Relaxed crystal structures

SrGd2B2N4 (Immm), relaxed in r2SCAN:
{"group": "Immm", "cell": {"a": 3.58, "b": 6.287, "c": 10.46}, "sites": [["Sr", "2a", 0, 0, 0], ["Gd", "4j", 0.5, 0, 0.2975], ["B", "4h", 0, 0.1514, 0.5], ["N", "8l", 0, 0.2459, 0.3751]]}

Gd2Co3B6 (Cmmm), relaxed in r2SCAN:
{"group": "Cmmm", "cell": {"a": 7.669, "b": 8.713, "c": 3.485}, "sites": [["Gd", "4i", 0, 0.2813, 0], ["Co", "4g", 0.2175, 0, 0], ["Co", "2d", 0, 0, 0.5], ["B", "4h", 0.3843, 0, 0.5], ["B", "8q", 0.2333, 0.1478, 0.5]]}

GdMn2B6 (Immm), relaxed in r2SCAN:
{"group": "Immm", "cell": {"a": 6.456, "b": 8.258, "c": 3.107}, "sites": [["Gd", "2a", 0, 0, 0], ["Mn", "4h", 0, 0.3448, 0.5], ["B", "4f", 0.1414, 0.5, 0], ["B", "8n", 0.235, 0.3032, 0]]}

GdCo2B6 (Immm), relaxed in r2SCAN:
{"group": "Immm", "cell": {"a": 6.189, "b": 8.203, "c": 3.134}, "sites": [["Gd", "2a", 0, 0, 0], ["Co", "4h", 0, 0.3404, 0.5], ["B", "4f", 0.143, 0.5, 0], ["B", "8n", 0.2345, 0.3043, 0]]}

GdMnNiB6 (Imm2), relaxed in r2SCAN:
{"group": "Imm2", "cell": {"a": 3.123, "b": 6.355, "c": 8.246}, "sites": [["Gd", "2a", 0, 0, 0], ["Mn", "2b", 0, 0.5, 0.8396], ["Ni", "2b", 0, 0.5, 0.153], ["B", "4d", 0, 0.1416, 0.4952], ["B", "4d", 0, 0.2349, 0.2985], ["B", "4d", 0, 0.2385, 0.6903]]}
